Relaxed surfaces of Sc5NS4 (Immm)

Miller indices refer to the conventional cell with roughly a = 3.6 Å, b = 5.1 Å, c = 17.9 Å. A slab's termination, or an adsorbate's site, needn't be the most stable one. Unless it was free, the lattice is the bulk crystal's, which may come from another functional.

A (105) slab (5 N, 20 S and 25 Sc atoms), relaxed in r2SCAN+rVV10:
50
Lattice="5.0903 0 0 -2.5452 12.633 0 0 0 25.4912" pbc="T T F"
S 2.537 7.828 7.344
S -0.007 10.407 7.357
S 2.552 2.912 7.483
S -0.003 0.456 7.569
Sc 2.543 0.354 7.787
Sc -0.006 7.441 7.754
Sc 2.538 10.483 7.76
Sc 2.382 5.35 7.891
N 0.109 5.336 7.997
Sc 0.011 3.122 8.091
Sc -0.002 10.509 10.012
Sc 2.54 8.033 10.055
S 2.545 0.418 10.233
Sc 2.562 2.934 10.188
Sc 0.004 5.182 10.159
S -0.007 7.906 10.156
N -0.012 2.925 10.27
S 2.547 5.476 10.319
S 2.543 10.614 10.264
Sc -0.001 0.649 10.395
Sc -0.001 2.732 12.516
N 0 0.509 12.746
Sc 2.545 0.509 12.746
Sc 0 8.055 12.664
S 2.544 8.193 12.713
S 0.001 10.621 12.692
S 2.544 3.031 12.799
S 0.001 5.459 12.778
Sc 2.545 5.597 12.827
Sc 2.547 10.919 12.975
Sc 0.001 0.369 15.096
S 0.002 3.038 15.228
S -0.002 8.175 15.172
N 2.557 10.727 15.221
S 2.545 0.6 15.258
S 2.552 5.746 15.335
Sc 2.541 8.469 15.333
Sc -0.017 10.717 15.303
Sc 0.005 5.618 15.436
Sc 2.547 3.143 15.479
Sc 2.534 10.529 17.4
N 2.436 8.316 17.494
Sc 0.164 8.301 17.6
Sc 2.547 0.664 17.704
Sc 0.007 3.169 17.732
Sc 2.551 6.21 17.737
S 0.003 0.563 17.923
S -0.007 10.74 18.008
S 2.552 3.245 18.134
S 0.008 5.823 18.147

A (010) slab (5 N, 20 S and 25 Sc atoms), relaxed in r2SCAN+rVV10:
50
Lattice="3.5004 0 0 0 18.2224 0 0 0 25.0806" pbc="T T F"
S 1.75 5.618 7.216
S 1.75 12.604 7.216
S 1.75 1.826 7.275
S 1.75 16.396 7.275
Sc 0 3.717 7.565
Sc 0 7.636 7.615
Sc 0 10.586 7.615
Sc 0 14.505 7.565
N 1.75 9.111 7.669
Sc 0 0 7.842
Sc 1.75 5.409 9.89
Sc 1.75 12.813 9.89
N 0 0 10.045
Sc 1.75 1.507 9.962
S 0 3.523 10.017
S 0 7.263 10.041
S 0 10.959 10.041
S 0 14.699 10.017
Sc 1.75 16.716 9.962
Sc 1.75 9.111 10.054
Sc 0 0 12.54
S 1.75 1.829 12.54
Sc 0 3.696 12.54
S 1.75 5.592 12.54
Sc 0 7.637 12.54
N 1.75 9.111 12.54
Sc 0 10.585 12.54
S 1.75 12.631 12.54
Sc 0 14.527 12.54
S 1.75 16.393 12.54
N 0 0 15.035
S 0 7.263 15.04
Sc 1.75 9.111 15.027
S 0 10.959 15.04
Sc 1.75 1.507 15.119
S 0 3.523 15.064
S 0 14.699 15.064
Sc 1.75 16.716 15.119
Sc 1.75 5.409 15.191
Sc 1.75 12.813 15.191
Sc 0 0 17.238
N 1.75 9.111 17.412
Sc 0 3.717 17.516
Sc 0 7.636 17.466
Sc 0 10.586 17.466
Sc 0 14.505 17.516
S 1.75 1.826 17.806
S 1.75 16.396 17.806
S 1.75 5.618 17.864
S 1.75 12.604 17.864

A (109) slab (6 N, 24 S and 30 Sc atoms), relaxed in r2SCAN+rVV10:
60
Lattice="5.0903 0 0 -2.5452 18.1971 0 0 0 25.0779" pbc="T T F"
S 0 2.086 7.454
S 0 9.791 7.457
Sc 2.545 2.211 7.887
Sc 2.545 10.012 8.08
S 2.545 4.604 8.452
Sc 0 12.059 8.478
S 0 14.562 8.521
Sc 0 4.377 8.614
N 2.545 12.012 8.567
Sc 2.545 14.11 8.855
S 0 6.82 9.179
S 2.545 16.948 9.168
Sc 0 17.006 9.47
Sc 2.545 6.882 9.739
Sc 0 1.24 9.928
Sc 0 9.14 10.045
N 2.545 9.117 10.079
S 2.545 1.345 10.208
Sc 2.545 11.325 10.651
S 0 3.665 10.94
S 0 11.524 10.855
Sc 2.545 3.863 11.233
Sc 0 14.033 11.179
S 2.545 13.907 11.325
Sc 0 6.099 11.697
N 2.545 6.091 11.713
Sc 2.545 16.445 11.763
S 0 16.501 11.889
Sc 2.545 8.354 12.274
S 0 0.673 12.527
S 0 8.485 12.551
Sc 2.545 0.804 12.803
S 2.545 10.854 13.189
Sc 0 10.91 13.315
Sc 0 3.059 13.381
N 2.545 3.067 13.365
Sc 2.545 5.294 13.845
S 0 13.448 13.753
Sc 2.545 13.321 13.899
S 0 5.493 14.138
S 2.545 15.831 14.223
Sc 0 16.03 14.427
S 2.545 7.813 14.869
Sc 0 0.018 15.033
N 2.545 0.04 14.999
Sc 0 7.918 15.15
Sc 2.545 2.276 15.339
Sc 2.545 10.348 15.607
S 0 2.338 15.899
S 0 10.406 15.91
Sc 0 13.245 16.222
Sc 0 4.781 16.464
N 0 15.343 16.511
S 2.545 4.554 16.626
S 2.545 12.792 16.557
Sc 2.545 15.296 16.6
Sc 0 17.343 16.998
Sc 2.545 6.946 17.191
S 0 7.072 17.624
S 2.545 17.563 17.621

A (011) slab (3 N, 12 S and 15 Sc atoms), relaxed in r2SCAN+rVV10 with the first 12 atoms held:
30
Lattice="3.5004 0 0 1.7502 9.46 0 0 0 29.058" pbc="T T F"
Sc 1.75 0.642 11.803
S 1.75 8.133 12.353
Sc 3.5 6.301 12.865
S 1.75 4.501 13.367
Sc 3.5 2.739 13.86
S 1.75 0.977 14.352
Sc 1.75 8.637 14.854
S 3.5 6.805 15.366
Sc 1.75 4.836 15.916
N 3.5 3.424 16.311
Sc 1.75 2.011 16.705
S 3.5 0.043 17.255
S 1.75 6.515 7.438
Sc 3.501 4.917 8.078
S 1.751 3.033 8.329
S 3.501 9.129 9.35
Sc 3.501 1.492 9.365
Sc 1.751 7.35 9.849
S 3.501 5.493 10.471
Sc 1.751 3.534 11.001
N 3.5 2.088 11.47
Sc 3.5 7.683 17.834
S 1.75 5.883 18.183
Sc 3.501 4.101 18.641
S 1.751 2.345 19.254
Sc 3.5 0.508 19.761
S 3.501 8.25 20.474
Sc 1.749 6.356 20.566
N 3.501 4.81 20.967
Sc 1.751 3.589 21.374

A (107) slab (5 N, 20 S and 25 Sc atoms), relaxed in r2SCAN+rVV10 with the first 19 atoms held:
50
Lattice="5.0903 0 0 -2.5452 15.268 0 0 0 25.0401" pbc="T T F"
S 0 0.51 10.69
Sc 2.545 0.622 10.841
Sc 0 3.05 11.173
S 2.545 3.162 11.323
S 0 5.569 11.628
Sc 2.545 5.786 11.919
Sc 0 8.065 12.051
N 2.545 8.065 12.051
Sc 2.545 10.345 12.184
S 0 10.562 12.475
S 2.545 12.969 12.779
Sc 0 13.081 12.93
Sc 0 0.241 13.262
S 2.545 0.353 13.412
S 0 2.76 13.717
Sc 2.545 2.977 14.008
Sc 0 5.257 14.14
N 2.545 5.257 14.14
Sc 2.545 7.536 14.272
S 0 11.265 7.297
Sc 2.545 11.55 7.882
S 2.545 0.923 8.01
N 2.545 13.623 8.133
Sc 0 13.652 8.054
Sc 0 0.459 8.266
S 0 3.392 8.471
Sc 2.545 3.429 8.85
S 2.545 6.012 9.025
Sc 0 5.866 9.23
S 0 8.397 9.412
Sc 2.545 8.521 9.947
N 2.545 10.84 9.948
Sc 0 10.861 9.921
Sc 2.545 13.137 10.272
S 0 13.361 10.451
S 0 7.754 14.546
S 2.545 10.152 14.875
Sc 0 10.282 15.139
Sc 2.545 12.718 15.26
S 0 12.821 15.58
Sc 2.545 0.372 15.867
N 2.545 2.475 16.03
Sc 0 2.463 16.116
S 2.545 15.208 16.141
Sc 2.545 4.724 16.249
S 0 4.799 16.887
Sc 0 7.34 16.944
S 2.545 7.178 17.13
Sc 2.545 9.619 17.307
S 0 9.795 17.716

A (107) slab (5 N, 20 S and 25 Sc atoms), relaxed in r2SCAN+rVV10:
50
Lattice="5.0903 0 0 -2.5452 15.268 0 0 0 25.0127" pbc="T T F"
S 2.545 8.937 7.437
Sc 0 9.007 7.638
S 0 11.416 7.808
S 2.545 0.917 8.43
Sc 2.545 11.438 8.409
Sc 0 13.697 8.637
N 2.545 13.632 8.72
Sc 0 0.45 8.789
S 0 3.427 8.78
Sc 2.545 3.441 9.163
S 2.545 6.013 9.493
Sc 0 5.903 9.599
S 0 8.401 10
Sc 2.545 8.609 10.246
Sc 0 10.862 10.428
N 2.545 10.881 10.503
Sc 2.545 13.121 10.816
S 0 13.356 11.047
Sc 2.545 0.665 11.131
S 0 0.501 11.268
Sc 0 3.059 11.417
S 2.545 3.2 11.61
S 0 5.563 12.045
Sc 2.545 5.837 12.293
Sc 0 8.065 12.506
N 2.545 8.065 12.506
Sc 2.545 10.294 12.72
S 0 10.568 12.968
S 2.545 12.931 13.403
Sc 0 13.072 13.596
S 2.545 0.362 13.744
Sc 0 0.198 13.882
S 0 2.775 13.966
Sc 2.545 3.01 14.197
N 2.545 5.249 14.51
Sc 0 5.269 14.584
Sc 2.545 7.521 14.767
S 0 7.73 15.012
Sc 0 10.228 15.414
S 2.545 10.118 15.52
Sc 2.545 12.69 15.849
Sc 2.545 0.413 16.224
S 0 12.704 16.232
N 2.545 2.499 16.293
Sc 0 2.434 16.375
Sc 2.545 4.693 16.604
S 2.545 15.214 16.583
S 0 4.715 17.204
Sc 0 7.124 17.374
S 2.545 7.193 17.576
